Relaxed structures: GaAs0.4375Sb0.5625/In0.25Al0.75As on In0.25Ga0.75As(001)

Each layer is strained to the substrate's lattice, and an alloy is one quasirandom cell.

Bulk GaAs0.4375Sb0.5625, strained in its (001) plane (7 As, 16 Ga and 9 Sb atoms), relaxed in r2SCAN+rVV10:
32
Lattice="8.1459 0 0 0 8.1459 0 0 0 12.0687" pbc="T T T"
Ga 0.025 4.075 0.57
Ga 0.092 0.007 0.653
Ga 4.063 3.957 0.672
Ga 3.969 0.104 0.756
As 1.997 0.048 2.2
Sb 6.135 0.035 2.222
Sb 2.009 4.047 2.213
Sb 6.149 4.034 2.215
Ga 2.033 6.216 3.628
Ga 1.941 1.952 3.746
Ga 6.102 6.107 3.773
Ga 6.227 2.033 3.887
As 0.066 2.018 5.309
Sb 4.032 2.02 5.31
Sb 0.05 6.123 5.295
Sb 4.012 6.127 5.305
Ga 0.091 0.099 6.81
Ga 0.106 3.969 6.788
Ga 3.97 0.001 6.925
Ga 3.955 4.072 6.899
Sb 6.139 0.031 8.344
As 1.993 4.041 8.348
Sb 6.137 4.039 8.346
As 1.993 0.029 8.35
Ga 1.947 6.108 9.708
Ga 2.023 2.034 9.804
Ga 6.229 6.122 9.887
Ga 6.104 2.019 9.986
As 0.041 2.023 11.287
As 4.018 2.011 11.287
As 0.065 6.129 11.285
Sb 4.039 6.122 11.292

A superlattice of the two layers (17 Al, 33 As, 24 Ga, 7 In and 15 Sb atoms), relaxed in r2SCAN:
96
Lattice="8.1459 0 0 0 8.1459 0 0 0 35.4347" pbc="T T T"
Ga 8.093 4.073 0.66
Ga 0.026 0.004 0.754
Ga 4.035 0.031 0.801
Ga 4.124 4.038 0.753
As 2.012 0.034 2.198
Sb 2.006 4.056 2.21
Sb 6.125 0.02 2.357
Sb 6.143 4.048 2.36
Ga 2.023 6.213 3.646
Ga 1.971 1.952 3.743
Ga 6.106 6.108 3.901
Ga 6.221 2.032 3.98
As 0.098 2.018 5.329
Sb 4.019 2.024 5.363
Sb 0.078 6.122 5.354
Sb 3.982 6.125 5.356
Ga 0.107 0.108 6.836
Ga 0.117 3.96 6.823
Ga 3.944 4.074 6.944
Ga 3.96 0.001 6.961
As 1.991 0.034 8.375
Sb 6.146 0.034 8.355
As 1.991 4.04 8.385
Sb 6.14 4.044 8.369
Ga 1.947 6.116 9.718
Ga 2.019 2.031 9.816
Ga 6.238 6.132 9.906
Ga 6.112 2.017 10
As 0.053 2.024 11.299
As 4.01 1.998 11.275
As 0.081 6.138 11.295
Sb 4.033 6.138 11.29
Ga 0.049 4.082 12.638
Ga 0.109 0.012 12.733
Ga 4.035 3.953 12.693
Ga 3.949 0.113 12.832
Sb 6.133 0.05 14.249
Sb 6.125 4.035 14.194
As 1.996 0.06 14.312
Sb 2.03 4.056 14.291
Ga 6.068 6.096 15.732
Ga 2.064 6.216 15.732
Ga 1.951 1.978 15.856
Ga 6.219 2.065 15.87
As 0.003 2.113 17.329
Sb 8.13 6.031 17.26
Sb 4.093 2.019 17.364
Sb 4.08 6.134 17.375
In 8.084 0.061 18.905
Al 8.123 3.986 18.886
Al 4.13 0.012 19.02
Al 4.091 4.064 18.975
As 2.01 4.049 20.244
As 2.103 0.01 20.329
As 6.13 4.045 20.391
As 6.042 0.019 20.531
Al 6.115 6.078 21.826
In 2.045 2.051 21.9
Al 6.1 2.06 21.893
In 2.024 6.084 21.862
As 4.188 6.091 23.321
As 8.025 6.101 23.34
As 4.173 2.044 23.394
As 8.046 2.038 23.382
Al 4.115 4.092 24.722
Al 8.097 4.087 24.736
Al 4.12 8.116 24.72
Al 8.098 8.125 24.733
As 2.046 4.17 26.023
As 2.04 8.044 26.044
As 6.092 4.073 26.155
As 6.106 8.141 26.177
In 2.06 2.048 27.541
Al 6.092 2.048 27.538
Al 2.055 6.091 27.532
Al 6.094 6.093 27.539
As 8.135 6.006 28.875
As 8.035 2.133 28.975
As 4.089 6.104 28.96
As 4.191 2.037 29.055
Al 4.126 4.092 30.399
Al 8.084 4.098 30.404
Al 4.123 8.122 30.385
In 8.087 8.114 30.401
As 2.034 4.082 31.658
As 2.139 8.136 31.753
As 6.1 4.099 31.905
As 5.995 8.122 31.959
Al 6.087 2.034 33.299
In 2.049 2.064 33.281
In 2.078 6.081 33.312
Al 6.08 6.113 33.354
As 4.16 2.034 34.799
As 8.051 2.016 34.755
As 8.068 6.134 34.771
As 4.164 6.108 34.871
